Relaxed structures from a DFT study of Hf(NMe2)4 adsorbed on bare TiN(100)

They can include metastable forms and reference structures, such as a clean host or a free molecule. Learned potentials proposed many of the starting structures, and made any amorphous part.

A slab (C8H24HfN56Ti52), relaxed in r2SCAN+rVV10 with the first 52 atoms held:
141
Lattice="10.77 0 0 0 10.77 0 0 0 30" pbc="T T F"
N 0 0 5
Ti 2.071 0.414 5
N 4.142 0.828 5
Ti 6.213 1.243 5
N 8.285 1.657 5
Ti 10.356 2.071 5
N 1.657 2.485 5
Ti 3.728 2.9 5
N 5.799 3.314 5
Ti 7.87 3.728 5
N 9.941 4.142 5
Ti 1.243 4.557 5
N 3.314 4.971 5
Ti 5.385 5.385 5
N 7.456 5.799 5
Ti 9.527 6.213 5
N 0.828 6.628 5
Ti 2.9 7.042 5
N 4.971 7.456 5
Ti 7.042 7.87 5
N 9.113 8.285 5
Ti 0.414 8.699 5
N 2.485 9.113 5
Ti 4.557 9.527 5
N 6.628 9.941 5
Ti 8.699 10.356 5
Ti 0 0 7.112
N 2.071 0.414 7.112
Ti 4.142 0.828 7.112
N 6.213 1.243 7.112
Ti 8.285 1.657 7.112
N 10.356 2.071 7.112
Ti 1.657 2.485 7.112
N 3.728 2.9 7.112
Ti 5.799 3.314 7.112
N 7.87 3.728 7.112
Ti 9.941 4.142 7.112
N 1.243 4.557 7.112
Ti 3.314 4.971 7.112
N 5.385 5.385 7.112
Ti 7.456 5.799 7.112
N 9.527 6.213 7.112
Ti 0.828 6.628 7.112
N 2.9 7.042 7.112
Ti 4.971 7.456 7.112
N 7.042 7.87 7.112
Ti 9.113 8.285 7.112
N 0.414 8.699 7.112
Ti 2.485 9.113 7.112
N 4.557 9.527 7.112
Ti 6.628 9.941 7.112
N 8.699 10.356 7.112
Ti 2.067 0.416 9.215
N 4.148 0.83 9.228
Ti 6.244 1.229 9.249
Ti 10.333 2.06 9.215
N 1.654 2.485 9.229
Ti 3.737 2.903 9.215
N 5.806 3.31 9.238
Ti 7.875 3.701 9.23
N 9.939 4.147 9.233
Ti 1.248 4.555 9.211
N 3.317 4.969 9.232
Ti 5.385 5.389 9.218
N 7.457 5.8 9.24
Ti 9.523 6.239 9.229
N 0.825 6.629 9.23
Ti 2.897 7.035 9.211
N 4.978 7.457 9.228
Ti 7.064 7.898 9.245
Ti 0.38 8.696 9.212
N 2.484 9.113 9.226
Ti 4.584 9.532 9.221
N 6.628 9.944 9.235
N 10.758 10.766 9.243
N 8.287 1.65 9.261
N 9.107 8.292 9.26
Ti 8.673 10.352 9.353
Ti 0.055 0.007 11.226
Ti 4.107 0.843 11.216
Ti 1.657 2.496 11.21
Ti 5.799 3.319 11.224
Ti 9.95 4.16 11.214
Ti 3.316 4.965 11.224
Ti 7.455 5.79 11.221
Ti 0.844 6.623 11.214
Ti 4.956 7.429 11.216
Ti 2.49 9.107 11.199
N 10.379 2.081 11.32
N 0.432 8.697 11.319
N 4.512 9.516 11.314
Ti 6.53 9.925 11.314
N 2.065 0.415 11.394
N 6.191 1.257 11.373
Ti 8.319 1.706 11.384
N 3.728 2.906 11.383
N 7.876 3.744 11.381
N 1.25 4.555 11.378
N 5.384 5.381 11.385
N 9.543 6.203 11.378
N 2.896 7.037 11.383
N 7.029 7.849 11.374
Ti 9.148 8.252 11.385
N 8.684 10.356 11.541
H 4.646 8.358 13.603
N 9.36 8.419 13.648
H 5.362 1.046 13.682
N 8.587 1.655 13.654
H 6.308 7.739 13.742
N 6.135 9.848 13.667
H 4.141 10.527 13.662
H 10.692 1.395 13.831
H 10.166 3.072 13.824
H 0.659 7.936 13.84
H 0.312 9.655 13.848
Hf 8.19 10.267 13.779
H 6.612 2.38 13.908
H 7.934 6.875 13.903
C 5.123 0.057 14.065
C 5.636 8.53 14.063
C 9.892 2.061 14.171
H 7.875 3.556 14.227
C 10.694 8.682 14.183
C 7.605 2.498 14.342
H 9.587 6.414 14.27
C 8.861 7.235 14.35
H 5.49 8.45 15.147
H 5.014 0.121 15.155
H 9.891 2.081 15.267
H 10.687 8.67 15.279
H 7.549 2.266 15.416
H 8.682 7.438 15.417
N 8.315 10.3 15.873
H 10.371 0.034 15.972
H 6.317 9.807 16.329
C 9.517 10.608 16.623
C 7.256 10.038 16.825
H 9.382 0.727 17.262
H 9.801 9.78 17.294
H 7.079 0.135 17.483
H 7.501 9.19 17.485

A slab (C8H24HfN56Ti52), relaxed in r2SCAN+rVV10 with the first 52 atoms held:
141
Lattice="10.77 0 0 0 10.77 0 0 0 30" pbc="T T F"
N 0 0 5
Ti 2.071 0.414 5
N 4.142 0.828 5
Ti 6.213 1.243 5
N 8.285 1.657 5
Ti 10.356 2.071 5
N 1.657 2.485 5
Ti 3.728 2.9 5
N 5.799 3.314 5
Ti 7.87 3.728 5
N 9.941 4.142 5
Ti 1.243 4.557 5
N 3.314 4.971 5
Ti 5.385 5.385 5
N 7.456 5.799 5
Ti 9.527 6.213 5
N 0.828 6.628 5
Ti 2.9 7.042 5
N 4.971 7.456 5
Ti 7.042 7.87 5
N 9.113 8.285 5
Ti 0.414 8.699 5
N 2.485 9.113 5
Ti 4.557 9.527 5
N 6.628 9.941 5
Ti 8.699 10.356 5
Ti 0 0 7.112
N 2.071 0.414 7.112
Ti 4.142 0.828 7.112
N 6.213 1.243 7.112
Ti 8.285 1.657 7.112
N 10.356 2.071 7.112
Ti 1.657 2.485 7.112
N 3.728 2.9 7.112
Ti 5.799 3.314 7.112
N 7.87 3.728 7.112
Ti 9.941 4.142 7.112
N 1.243 4.557 7.112
Ti 3.314 4.971 7.112
N 5.385 5.385 7.112
Ti 7.456 5.799 7.112
N 9.527 6.213 7.112
Ti 0.828 6.628 7.112
N 2.9 7.042 7.112
Ti 4.971 7.456 7.112
N 7.042 7.87 7.112
Ti 9.113 8.285 7.112
N 0.414 8.699 7.112
Ti 2.485 9.113 7.112
N 4.557 9.527 7.112
Ti 6.628 9.941 7.112
N 8.699 10.356 7.112
Ti 2.073 0.384 9.23
N 4.142 0.823 9.235
Ti 6.212 1.245 9.218
N 8.283 1.653 9.231
Ti 10.354 2.065 9.214
N 1.659 2.482 9.23
Ti 3.738 2.892 9.213
N 5.799 3.314 9.233
Ti 7.861 3.736 9.214
N 9.939 4.146 9.23
Ti 1.245 4.563 9.213
N 3.316 4.975 9.231
Ti 5.387 5.382 9.219
N 7.457 5.804 9.235
Ti 9.525 6.244 9.23
N 0.826 6.632 9.247
Ti 2.887 7.066 9.219
N 4.975 7.457 9.235
Ti 7.067 7.874 9.227
Ti 4.532 9.524 9.227
N 6.624 9.94 9.234
Ti 8.711 10.332 9.219
N 0.002 10.766 9.247
N 9.118 8.289 9.252
N 2.481 9.109 9.252
Ti 0.414 8.699 9.363
Ti 10.753 0.083 11.242
Ti 4.143 0.839 11.229
Ti 8.267 1.663 11.215
Ti 1.667 2.504 11.211
Ti 5.799 3.314 11.227
Ti 9.931 4.123 11.211
Ti 3.331 4.965 11.215
Ti 7.456 5.789 11.229
Ti 0.846 6.545 11.242
Ti 4.982 7.447 11.225
Ti 6.616 9.951 11.225
N 2.908 7.019 11.34
N 7.022 7.864 11.349
N 4.576 9.534 11.349
N 8.69 10.378 11.34
N 2.069 0.432 11.364
N 6.213 1.25 11.379
N 10.35 2.081 11.364
N 3.731 2.9 11.38
N 7.867 3.728 11.38
N 1.249 4.547 11.363
N 5.385 5.378 11.379
N 9.529 6.196 11.364
Ti 9.041 8.288 11.382
Ti 2.558 9.11 11.382
N 0.414 8.699 11.561
H 0.791 1.338 13.644
H 0.041 5.293 13.642
H 4.593 8.128 13.624
N 8.916 8.329 13.614
N 2.682 9.069 13.614
H 7.005 9.268 13.624
Hf 0.414 8.699 13.695
H 2.651 0.407 13.796
H 8.948 6.22 13.796
H 3.195 7.027 13.845
H 8.402 10.37 13.845
H 7.327 6.945 13.874
H 4.272 10.452 13.873
C 3.583 8.017 14.077
C 8.014 9.38 14.077
C 8.387 7.077 14.158
C 3.212 10.32 14.157
C 0.334 1.099 14.608
C 0.497 5.53 14.606
H 10.158 1.665 14.66
H 1.444 4.965 14.658
N 0.715 6.948 14.744
N 0.114 10.451 14.743
H 3.75 8.085 15.161
H 7.847 9.312 15.161
H 8.425 7.07 15.258
H 3.176 10.327 15.257
H 0.992 1.492 15.4
H 10.609 5.135 15.398
C 1.271 7.228 16.057
C 10.326 10.17 16.055
H 2.187 6.648 16.241
H 1.542 8.286 16.163
H 10.056 9.111 16.159
H 9.409 10.749 16.238
H 0.559 6.985 16.861
H 0.267 10.412 16.86

The free adsorbate (C8H24HfN4), relaxed in r2SCAN+rVV10:
37
C8H24HfN4
Hf -0.005 0.005 -0.008
C 1.588 2.049 -1.842
N 0.586 1.761 -0.843
C -0.04 2.964 -0.333
H 1.159 2.575 -2.708
H 2.39 2.688 -1.442
H 2.045 1.125 -2.201
H 0.693 3.648 0.122
H -0.78 2.721 0.439
H -0.562 3.523 -1.124
C -2.381 -1.771 -0.341
N -1.898 -0.432 -0.613
C -2.863 0.359 -1.339
H -2.63 -2.314 -1.266
H -1.621 -2.36 0.186
H -3.284 -1.762 0.287
H -2.468 1.358 -1.536
H -3.803 0.471 -0.778
H -3.119 -0.097 -2.308
C 2.309 -2.126 0.146
N 1.266 -1.466 -0.606
C 1.121 -2.025 -1.936
H 2.392 -1.696 1.146
H 3.288 -2.031 -0.348
H 2.11 -3.203 0.26
H 0.312 -1.527 -2.48
H 2.04 -1.909 -2.529
H 0.885 -3.1 -1.906
C 1.191 0.815 2.642
N 0.059 0.156 2.023
C -0.922 -0.262 2.998
H 1.909 1.147 1.884
H 0.886 1.703 3.216
H 1.725 0.146 3.334
H -1.77 -0.746 2.508
H -0.498 -0.975 3.721
H -1.312 0.59 3.576

A slab (C8H24HfN56Ti52), relaxed in rev-vdW-DF2 with the first 52 atoms held:
141
Lattice="10.7851 0 0 0 10.7851 0 0 0 30.042" pbc="T T F"
N 0 0 5.007
Ti 2.074 0.415 5.007
N 4.148 0.829 5.007
Ti 6.222 1.245 5.007
N 8.297 1.659 5.007
Ti 10.37 2.074 5.007
N 1.659 2.489 5.007
Ti 3.733 2.904 5.007
N 5.807 3.319 5.007
Ti 7.881 3.733 5.007
N 9.955 4.148 5.007
Ti 1.245 4.563 5.007
N 3.319 4.978 5.007
Ti 5.393 5.393 5.007
N 7.466 5.807 5.007
Ti 9.54 6.222 5.007
N 0.829 6.637 5.007
Ti 2.904 7.052 5.007
N 4.978 7.466 5.007
Ti 7.052 7.881 5.007
N 9.126 8.297 5.007
Ti 0.415 8.711 5.007
N 2.489 9.126 5.007
Ti 4.563 9.54 5.007
N 6.637 9.955 5.007
Ti 8.711 10.37 5.007
Ti 0 0 7.122
N 2.074 0.415 7.122
Ti 4.148 0.829 7.122
N 6.222 1.245 7.122
Ti 8.297 1.659 7.122
N 10.37 2.074 7.122
Ti 1.659 2.489 7.122
N 3.733 2.904 7.122
Ti 5.807 3.319 7.122
N 7.881 3.733 7.122
Ti 9.955 4.148 7.122
N 1.245 4.563 7.122
Ti 3.319 4.978 7.122
N 5.393 5.393 7.122
Ti 7.466 5.807 7.122
N 9.54 6.222 7.122
Ti 0.829 6.637 7.122
N 2.904 7.052 7.122
Ti 4.978 7.466 7.122
N 7.052 7.881 7.122
Ti 9.126 8.297 7.122
N 0.415 8.711 7.122
Ti 2.489 9.126 7.122
N 4.563 9.54 7.122
Ti 6.637 9.955 7.122
N 8.711 10.37 7.122
Ti 2.07 0.417 9.223
N 4.154 0.832 9.239
Ti 10.347 2.063 9.226
N 1.656 2.489 9.242
Ti 3.742 2.907 9.223
Ti 7.886 3.706 9.24
N 9.953 4.153 9.246
Ti 1.249 4.562 9.22
N 3.322 4.976 9.246
Ti 5.393 5.396 9.226
Ti 9.535 6.248 9.239
N 0.826 6.638 9.242
Ti 2.901 7.045 9.22
N 4.984 7.467 9.24
Ti 0.381 8.708 9.224
N 2.488 9.126 9.237
Ti 4.59 9.546 9.231
N 6.637 9.957 9.248
Ti 6.254 1.231 9.26
N 8.299 1.652 9.273
N 5.814 3.314 9.252
N 7.467 5.808 9.253
Ti 7.074 7.909 9.258
N 9.12 8.303 9.272
N 10.773 10.781 9.255
Ti 8.685 10.366 9.36
Ti 0.053 0.008 11.24
Ti 4.115 0.845 11.228
Ti 1.659 2.499 11.224
Ti 5.807 3.323 11.238
Ti 9.964 4.165 11.228
Ti 3.32 4.972 11.239
Ti 7.465 5.799 11.236
Ti 0.846 6.631 11.228
Ti 4.963 7.439 11.228
Ti 2.493 9.12 11.212
N 10.393 2.085 11.336
N 0.433 8.71 11.333
N 4.519 9.53 11.331
Ti 6.54 9.938 11.329
N 2.068 0.416 11.407
N 6.199 1.258 11.392
Ti 8.329 1.703 11.399
N 3.733 2.909 11.396
N 7.887 3.748 11.397
N 1.251 4.562 11.392
N 5.392 5.389 11.399
N 9.556 6.212 11.394
N 2.9 7.048 11.396
N 7.038 7.86 11.393
Ti 9.161 8.268 11.399
N 8.697 10.369 11.555
H 4.591 8.405 13.65
H 5.41 1.074 13.723
N 8.611 1.645 13.686
H 6.25 7.737 13.737
N 9.397 8.431 13.685
N 6.13 9.86 13.694
H 4.144 10.596 13.66
H 10.718 1.31 13.842
H 10.247 3.016 13.845
H 0.663 7.836 13.849
Hf 8.195 10.271 13.81
H 0.404 9.585 13.852
H 6.646 2.419 13.963
H 7.898 6.942 13.96
C 5.134 0.08 14.088
C 5.603 8.547 14.089
C 9.938 2.008 14.194
C 10.755 8.63 14.199
H 7.949 3.579 14.255
H 9.553 6.393 14.257
C 7.655 2.519 14.383
C 8.864 7.251 14.382
H 5.002 0.131 15.185
H 5.486 8.455 15.185
H 9.949 2.025 15.299
H 10.767 8.618 15.304
H 7.61 2.295 15.468
H 8.732 7.438 15.467
N 8.295 10.292 15.915
H 10.379 10.726 15.999
H 6.273 9.862 16.381
C 9.519 10.546 16.659
C 7.231 10.058 16.874
H 9.42 0.647 17.322
H 9.782 9.69 17.318
H 7.088 0.145 17.548
H 7.453 9.188 17.53

A slab (C8H24HfN56Ti52), relaxed in vdW-DF2 with the first 52 atoms held:
141
Lattice="11.0371 0 0 0 11.0371 0 0 0 30.744" pbc="T T F"
N 0 0 5.124
Ti 2.122 0.424 5.124
N 4.245 0.849 5.124
Ti 6.367 1.274 5.124
N 8.491 1.698 5.124
Ti 10.613 2.122 5.124
N 1.698 2.547 5.124
Ti 3.821 2.972 5.124
N 5.943 3.396 5.124
Ti 8.065 3.821 5.124
N 10.188 4.245 5.124
Ti 1.274 4.67 5.124
N 3.396 5.094 5.124
Ti 5.519 5.519 5.124
N 7.641 5.943 5.124
Ti 9.763 6.367 5.124
N 0.849 6.792 5.124
Ti 2.972 7.217 5.124
N 5.094 7.641 5.124
Ti 7.217 8.065 5.124
N 9.339 8.491 5.124
Ti 0.424 8.915 5.124
N 2.547 9.339 5.124
Ti 4.67 9.763 5.124
N 6.792 10.188 5.124
Ti 8.915 10.613 5.124
Ti 0 0 7.288
N 2.122 0.424 7.288
Ti 4.245 0.849 7.288
N 6.367 1.274 7.288
Ti 8.491 1.698 7.288
N 10.613 2.122 7.288
Ti 1.698 2.547 7.288
N 3.821 2.972 7.288
Ti 5.943 3.396 7.288
N 8.065 3.821 7.288
Ti 10.188 4.245 7.288
N 1.274 4.67 7.288
Ti 3.396 5.094 7.288
N 5.519 5.519 7.288
Ti 7.641 5.943 7.288
N 9.763 6.367 7.288
Ti 0.849 6.792 7.288
N 2.972 7.217 7.288
Ti 5.094 7.641 7.288
N 7.217 8.065 7.288
Ti 9.339 8.491 7.288
N 0.424 8.915 7.288
Ti 2.547 9.339 7.288
N 4.67 9.763 7.288
Ti 6.792 10.188 7.288
N 8.915 10.613 7.288
Ti 2.115 0.427 9.434
Ti 10.578 2.105 9.448
Ti 3.831 2.976 9.434
Ti 1.278 4.669 9.431
Ti 5.52 5.522 9.438
Ti 2.966 7.208 9.429
Ti 0.376 8.912 9.446
N 4.25 0.852 9.464
Ti 6.412 1.254 9.491
N 8.493 1.688 9.504
N 1.694 2.547 9.465
N 5.952 3.39 9.477
Ti 8.071 3.785 9.461
N 10.185 4.251 9.471
N 3.4 5.092 9.468
N 7.642 5.944 9.48
Ti 9.756 6.401 9.459
N 0.845 6.794 9.466
N 5.102 7.641 9.464
Ti 7.25 8.105 9.487
N 9.332 8.501 9.503
N 2.546 9.339 9.461
Ti 4.706 9.77 9.453
N 6.794 10.191 9.482
N 11.023 11.033 9.485
Ti 8.883 10.608 9.624
Ti 0.074 0.008 11.51
Ti 4.196 0.875 11.488
Ti 1.692 2.566 11.487
Ti 5.938 3.397 11.504
Ti 10.199 4.277 11.492
Ti 3.398 5.083 11.504
Ti 7.632 5.931 11.501
Ti 0.877 6.783 11.492
Ti 5.074 7.599 11.487
Ti 2.56 9.33 11.473
N 10.638 2.136 11.6
N 3.817 2.977 11.646
N 1.282 4.67 11.643
N 2.97 7.21 11.646
N 0.449 8.913 11.593
N 4.622 9.752 11.598
Ti 6.675 10.17 11.621
N 2.118 0.427 11.659
N 6.335 1.289 11.653
Ti 8.542 1.759 11.698
N 8.071 3.837 11.657
N 5.516 5.513 11.651
N 9.781 6.357 11.655
N 7.197 8.038 11.653
Ti 9.391 8.449 11.697
N 8.9 10.612 11.871
N 9.629 8.631 14.049
H 5.581 1.058 14.144
N 8.81 1.689 14.051
H 6.432 7.961 14.139
H 4.786 8.612 14.087
N 6.317 10.092 14.081
H 4.327 10.847 14.109
H 10.931 1.394 14.211
H 10.437 3.084 14.211
H 0.644 8.011 14.212
H 0.415 9.756 14.202
Hf 8.411 10.516 14.186
H 6.834 2.454 14.346
H 8.122 7.145 14.36
C 5.316 0.072 14.51
C 5.795 8.761 14.5
C 10.153 2.08 14.56
H 8.117 3.623 14.624
H 9.766 6.582 14.625
C 11.016 8.816 14.557
C 7.835 2.57 14.757
C 9.09 7.437 14.762
H 5.221 0.116 15.603
H 5.71 8.68 15.591
H 10.167 2.097 15.656
H 11.036 8.815 15.653
H 7.801 2.354 15.835
H 8.981 7.624 15.84
N 8.554 10.542 16.32
H 10.641 10.993 16.36
H 6.54 10.107 16.847
C 9.81 10.812 17.043
C 7.499 10.308 17.317
H 9.719 0.659 17.695
H 10.093 9.965 17.69
H 7.37 0.143 17.98
H 7.74 9.449 17.966
